Relaxed structures from a DFT study of the aqueous equilibrium [VCl(H2O)5]²⁺ ⇌ [VCl(OH)(H2O)4]⁺ + H⁺

They can include metastable forms and fragments. Learned potentials proposed many of the starting structures.

A dissolved species (1 Cl, 10 H, 5 O and 1 V atoms, charge +2, triplet), relaxed in B3LYP-D4 in a continuum of water:
17
pbc="F F F"
V -0.276 -0.109 -0.348
Cl -1.265 -1.098 -2.169
O 0.577 0.812 1.304
O -2.047 0.031 0.656
O 1.556 -0.168 -1.285
O 0.103 -1.895 0.538
O -0.488 1.77 -1.074
H 0.197 -1.963 1.504
H 2.328 0.191 -0.814
H -0.549 2.527 -0.465
H 0.589 0.347 2.159
H -2.635 -0.74 0.734
H 1.438 1.255 1.21
H -2.081 0.504 1.506
H 0.702 -2.548 0.136
H 1.852 -0.981 -1.73
H 0 2.065 -1.862

A dissolved species (1 Cl, 12 H, 6 O and 1 V atoms, charge +2, triplet), relaxed in B3LYP-D4 in a continuum of water:
20
pbc="F F F"
V 0.167 -0.22 -0.018
Cl 1.579 -2.112 -0.21
O 2.02 0.805 -0.146
O 0.288 -0.682 2.048
O 0.314 -0.228 -2.135
O -0.139 1.605 1.073
O -1.347 -1.703 0.005
O -1.568 0.787 -0.776
H 2.688 0.407 -0.729
H 1.994 1.752 -0.37
H -0.452 -0.382 2.603
H 0.419 -1.622 2.258
H 0.257 0.636 -2.578
H 1.105 -0.665 -2.494
H -0.235 2.409 0.535
H 0.537 1.811 1.742
H -1.122 -2.535 0.455
H -2.219 -1.438 0.346
H -2.24 1.045 -0.122
H -2.048 0.33 -1.488

A dissolved species (1 Cl, 10 H, 5 O and 1 V atoms, charge +2, triplet), relaxed in B3LYP-D4 in a continuum of water:
17
pbc="F F F"
V 0.322 -0.179 -0.259
Cl 1.921 -1.537 -1.189
O -1.095 1.112 0.542
O 0.869 -0.621 1.637
O -1.024 -1.738 -0.225
O -0.473 0.348 -2.042
O 1.57 1.438 -0.282
H -0.938 1.492 1.423
H -2.032 0.852 0.512
H 0.772 0.025 2.357
H 0.764 -1.511 2.016
H -1.862 -1.605 0.252
H -0.72 -2.637 -0.01
H -0.904 1.213 -2.159
H -0.938 -0.295 -2.604
H 1.261 2.295 0.061
H 2.505 1.348 -0.03

A dissolved species (1 Cl, 10 H, 5 O and 1 V atoms, charge +2, triplet), relaxed in B3LYP-D4 in a continuum of water:
17
pbc="F F F"
V -0.103 -0.114 -0.379
Cl -0.922 -1.022 -2.316
O 0.654 0.818 1.351
O -1.855 -0.069 0.582
O 1.823 -0.117 -0.946
O 0.25 -1.999 0.384
O -0.349 1.795 -1.094
H 0.389 -2.084 1.344
H 2.3 0.683 -1.225
H -0.303 2.532 -0.46
H 0.171 0.675 2.183
H -2.349 -0.852 0.88
H 1.595 0.676 1.553
H -2.221 0.719 1.018
H -0.316 -2.744 0.117
H 2.3 -0.899 -1.272
H -1.063 2.003 -1.72

A dissolved species with 12 outer waters (1 Cl, 34 H, 17 O and 1 V atoms, charge +2, triplet), relaxed in B3LYP-D4 in a continuum of water:
53
pbc="F F F"
V 0.275 -1.074 -0.745
Cl -0.168 -2.093 -2.853
O 0.74 -0.337 1.074
O -1.662 -1.061 -0.281
O 2.259 -1.069 -1.146
O 0.448 -2.979 0.103
O 0.183 0.816 -1.451
H -0.031 -3.096 0.979
H 2.79 -0.226 -1.1
H -0.379 1.52 -1.016
H 0.111 -0.389 1.845
H -2.154 -1.913 -0.091
H 1.3 0.485 1.159
H -2.062 -0.339 0.291
H 0.161 -3.711 -0.467
H 2.8 -1.824 -0.785
H 0.213 0.974 -2.428
O 0.68 4.037 1.073
H 0.451 4.302 1.977
H 1.316 3.287 1.175
O -2.863 -3.329 0.37
H -3.78 -3.218 0.664
H -2.335 -3.44 1.193
O 2.832 2.251 -3.515
H 2.019 1.774 -3.79
H 2.577 3.186 -3.488
O 2.296 1.821 1.19
H 2.936 1.796 1.918
H 2.827 1.707 0.36
O -2.621 0.846 1.256
H -2.208 1.623 0.808
H -3.599 0.986 1.249
O -5.334 1.228 1.238
H -5.791 0.627 0.628
H -5.751 1.062 2.099
O 3.57 1.249 -1.131
H 4.539 1.199 -1.128
H 3.318 1.671 -1.999
O 3.299 -3.264 -0.041
H 2.385 -3.414 0.27
H 3.82 -3.118 0.764
O -1.095 -0.518 2.996
H -1.76 0.043 2.521
H -0.946 -0.111 3.862
O 0.468 0.858 -4.122
H -0.21 1.239 -4.703
H 0.352 -0.109 -4.179
O -0.948 -3.172 2.341
H -0.667 -3.746 3.069
H -1.025 -2.259 2.711
O -1.243 2.685 -0.209
H -1.742 3.279 -0.791
H -0.586 3.257 0.276

A dissolved species (1 Cl, 9 H, 5 O and 1 V atoms, charge +1, triplet), relaxed in B3LYP-D4 in a continuum of water:
16
pbc="F F F"
V -0.295 0.426 -0.14
Cl -1.953 1.726 0.876
O 1.324 -0.901 -0.532
O -1.695 -0.799 -1.143
O 1.173 1.553 0.867
O -0.019 1.282 -1.734
O -0.44 -1 1.454
H 0.774 1.841 -1.79
H -1.89 -1.671 -0.76
H -1.318 -1.181 1.827
H 1.944 1.066 1.203
H 1.132 -1.85 -0.443
H 0.154 -0.878 2.213
H 0.88 2.133 1.589
H 1.744 -0.792 -1.402
H -1.514 -0.956 -2.085

A dissolved species (1 Cl, 7 H, 4 O and 1 V atoms, charge +1, triplet), relaxed in B3LYP-D4 in a continuum of water:
13
pbc="F F F"
V -0.206 0.095 0.223
Cl -1.035 1.789 1.502
O 1.665 0.041 -0.46
O 0.476 -1.064 1.83
O -0.634 1.193 -1.522
O -1.387 -1.211 -0.184
H 1.07 -0.65 2.48
H 2.371 -0.523 -0.1
H -1.935 -1.077 -0.977
H -0.793 0.685 -2.336
H 1.952 0.393 -1.321
H -1.341 1.859 -1.482
H -0.204 -1.529 2.347

A dissolved species (1 Cl, 9 H, 5 O and 1 V atoms, charge +1, triplet), relaxed in B3LYP-D4 in a continuum of water:
16
pbc="F F F"
V 0.054 0.126 -0.027
Cl 1.729 1.536 0.952
O -1.307 1.354 1.039
O -0.16 1.446 -1.649
O 0.377 -1.231 1.544
O -1.403 -0.845 -0.591
O 1.465 -0.945 -1.096
H -2.119 0.913 1.342
H -0.955 1.836 1.806
H 0.565 2.073 -1.812
H -0.367 1.045 -2.51
H 0.848 -0.903 2.328
H -0.401 -1.712 1.874
H -1.391 -1.803 -0.433
H 1.757 -1.795 -0.725
H 1.306 -1.095 -2.043

A dissolved species (1 Cl, 9 H, 5 O and 1 V atoms, charge +1, triplet), relaxed in B3LYP-D4 in a continuum of water:
16
pbc="F F F"
V -0.165 -0.033 -0.09
Cl -1.077 1.475 -1.689
O -0.655 -1.632 -1.378
O 1.721 0.197 -0.988
O -2.094 -0.274 0.735
O 0.242 1.593 1.177
O 0.49 -1.237 1.135
H 1.336 -1.029 1.566
H -2.737 0.438 0.58
H 0.874 1.419 1.895
H -0.102 -2.426 -1.277
H 1.952 1.078 -1.326
H 2.481 -0.095 -0.456
H -2.117 -0.452 1.691
H -0.683 -1.445 -2.332
H 0.532 2.422 0.76

A dissolved species with 12 outer waters (1 Cl, 33 H, 17 O and 1 V atoms, charge +1, triplet), relaxed in B3LYP-D4 in a continuum of water:
52
pbc="F F F"
V -0.998 0.002 -0.072
Cl -2.361 1.779 0.961
O 0.145 -1.458 -0.998
O -2.665 -0.947 -0.661
O 0.636 0.722 0.838
O -0.809 1.064 -1.635
O -1.171 -1.266 1.606
H -0.343 0.605 -2.352
H -2.672 -1.942 -0.74
H -1.622 -0.884 2.402
H 1.461 0.189 1.02
H 0.175 -2.368 -0.606
H -0.342 -1.702 1.928
H 0.713 1.642 1.193
H 1.076 -1.206 -1.234
H -3.44 -0.531 -1.142
O -2.962 2.303 -2.669
H -2.137 1.883 -2.303
H -2.804 2.385 -3.622
O 4.365 1.548 1.102
H 4.091 2.256 1.705
H 3.968 1.784 0.23
O 2.683 -0.753 -1.555
H 3.177 -1.185 -2.268
H 2.885 0.216 -1.614
O 0.843 3.223 -1.278
H 0.204 2.477 -1.411
H 0.747 3.444 -0.331
O 0.37 3.299 1.546
H 0.638 3.716 2.38
H -0.596 3.156 1.61
O 0.135 -3.898 0.166
H 0.714 -4.583 -0.201
H 0.554 -3.599 1.008
O -4.623 0.291 -1.925
H -4.098 1.053 -2.287
H -4.939 -0.196 -2.702
O 2.842 -0.724 1.192
H 2.931 -0.933 0.234
H 3.468 0.029 1.333
O 3.195 1.913 -1.387
H 2.342 2.432 -1.37
H 3.748 2.337 -2.061
O -2.537 -3.609 -0.645
H -2.605 -4.045 -1.508
H -1.62 -3.79 -0.339
O -2.513 0.014 3.586
H -2.583 0.785 2.984
H -1.95 0.317 4.315
O 1.126 -2.528 2.309
H 1.853 -1.915 2.046
H 1.308 -2.804 3.22
